Relaxed crystal structures

ZnBe2Se3 (Cmc21), relaxed in r2SCAN+rVV10:
{"group": "Cmc2_1", "cell": {"a": 11.226, "b": 6.485, "c": 6.16}, "sites": [["Be", "8b", 0.1699, 0.1629, 0], ["Zn", "4a", 0, 0.3272, 0.4991], ["Se", "8b", 0.1783, 0.1559, 0.6354], ["Se", "4a", 0, 0.3103, 0.1046]]}
